Relaxed surfaces of MgHgSe2 (I-42d)

Miller indices refer to the conventional cell with roughly a = 6.0 Å, c = 12.1 Å. A slab's termination, or an adsorbate's site, needn't be the most stable one. Unless it was free, the lattice is the bulk crystal's, which may come from another functional.

A (110) slab (6 Hg, 6 Mg and 12 Se atoms), relaxed in r2SCAN+rVV10:
24
Lattice="7.4129 0 0 -2.54 6.9641 0 0 0 25.0745" pbc="T T F"
Se 0.038 2.619 6.922
Se 2.309 6.069 7.104
Hg 7.089 0.184 7.787
Mg 2.184 3.651 7.758
Hg -1.145 3.439 9.092
Mg 1.222 6.941 9.235
Se 3.751 2.534 9.368
Se -1.186 6.088 9.502
Se 2.525 6.094 11.326
Se -0.014 2.53 11.434
Hg 2.487 3.416 11.615
Mg -2.461 6.931 11.575
Mg -1.191 3.448 13.5
Hg 1.217 6.899 13.459
Se -1.284 6.012 13.641
Se 3.795 2.612 13.749
Se 0.084 2.606 15.573
Se 2.481 6.017 15.707
Mg 2.492 3.459 15.839
Hg -2.415 6.921 15.983
Mg 3.454 0.169 17.316
Hg 5.819 3.666 17.287
Se 3.579 2.587 17.97
Se -1.233 6.101 18.152

A (102) slab (10 Hg, 10 Mg and 20 Se atoms), relaxed in r2SCAN+rVV10:
40
Lattice="6.0101 0 0 0 17.0894 0 0 0 22.9949" pbc="T T F"
Se 1.512 4.312 6.935
Se 1.381 0 7.047
Se 1.553 8.519 7.017
Se 1.425 12.693 7.149
Mg 2.722 6.397 7.659
Mg 2.708 10.627 7.736
Hg 2.671 2.122 7.752
Hg 2.58 14.918 7.758
Mg 0.067 0.014 9.248
Hg 0.23 4.332 9.218
Hg 0.254 8.511 9.293
Mg 0.077 12.787 9.306
Se 4.695 14.946 9.335
Se 4.659 2.139 9.433
Se 4.544 6.42 9.389
Se 4.627 10.681 9.356
Se 1.575 0.11 11.37
Mg 3.131 2.173 11.478
Se 1.67 4.295 11.497
Mg 3.131 6.417 11.517
Hg 3.084 10.698 11.533
Se 1.467 12.839 11.497
Hg 3.084 14.981 11.462
Se 1.575 8.479 11.625
Se 4.544 2.17 13.606
Se 4.659 6.451 13.562
Se 4.627 14.998 13.639
Hg 0.254 0.078 13.702
Mg 0.067 8.576 13.747
Se 4.695 10.733 13.66
Mg 0.077 12.892 13.688
Hg 0.23 4.257 13.777
Hg 2.671 6.467 15.243
Hg 2.58 10.761 15.237
Mg 2.722 2.193 15.336
Mg 2.708 15.052 15.259
Se 1.425 12.986 15.846
Se 1.381 8.59 15.948
Se 1.553 0.07 15.978
Se 1.512 4.277 16.06

A (101) slab (12 Hg, 12 Mg and 24 Se atoms), relaxed in r2SCAN+rVV10 with the first 22 atoms held:
48
Lattice="7.4129 0 0 -2.54 10.9883 0 0 0 30.4806" pbc="T T F"
Hg 4.976 4.368 11.873
Hg 0 9.862 11.873
Se 1.333 1.153 12.547
Se 3.77 6.647 12.547
Hg 6.246 0.517 13.22
Hg 1.27 6.011 13.22
Se 4.965 2.729 13.976
Se -0.011 8.223 13.976
Mg 2.54 2.161 14.567
Mg 4.976 7.655 14.567
Se 1.259 4.272 15.24
Se 3.695 9.766 15.24
Mg 6.246 3.805 15.914
Mg 1.27 9.299 15.914
Se 2.603 0.489 16.505
Se 5.04 5.983 16.505
Hg 2.54 5.448 17.26
Hg -2.436 10.942 17.26
Se 6.31 2.233 17.934
Se 1.333 7.728 17.934
Hg 3.81 1.598 18.607
Hg -1.166 7.092 18.607
Se 1.501 10.476 7.136
Hg 1.936 0.485 7.853
Se 0.022 2.008 8.365
Se 2.488 7.377 8.399
Mg 5.245 0.791 8.886
Hg 3.19 5.092 8.971
Mg 0.291 7.077 9.626
Se -1.328 8.926 9.76
Se 3.771 2.884 9.947
Mg 1.186 2.652 10.506
Mg 3.766 8.286 10.521
Se 0.081 4.957 11.049
Se 2.511 10.439 11.128
Se 2.507 3.782 19.376
Se 5.025 9.396 19.408
Mg 2.628 8.638 19.942
Mg 0.045 3.307 20
Se 1.077 10.695 20.52
Se -1.087 5.46 20.711
Mg 3.846 5.328 20.853
Hg 5.558 0.778 21.586
Mg -1.326 10.404 21.626
Se 0.279 1.809 22.125
Se 2.843 7.259 22.054
Hg 0.416 7.629 22.537
Se -1.482 8.807 23.498
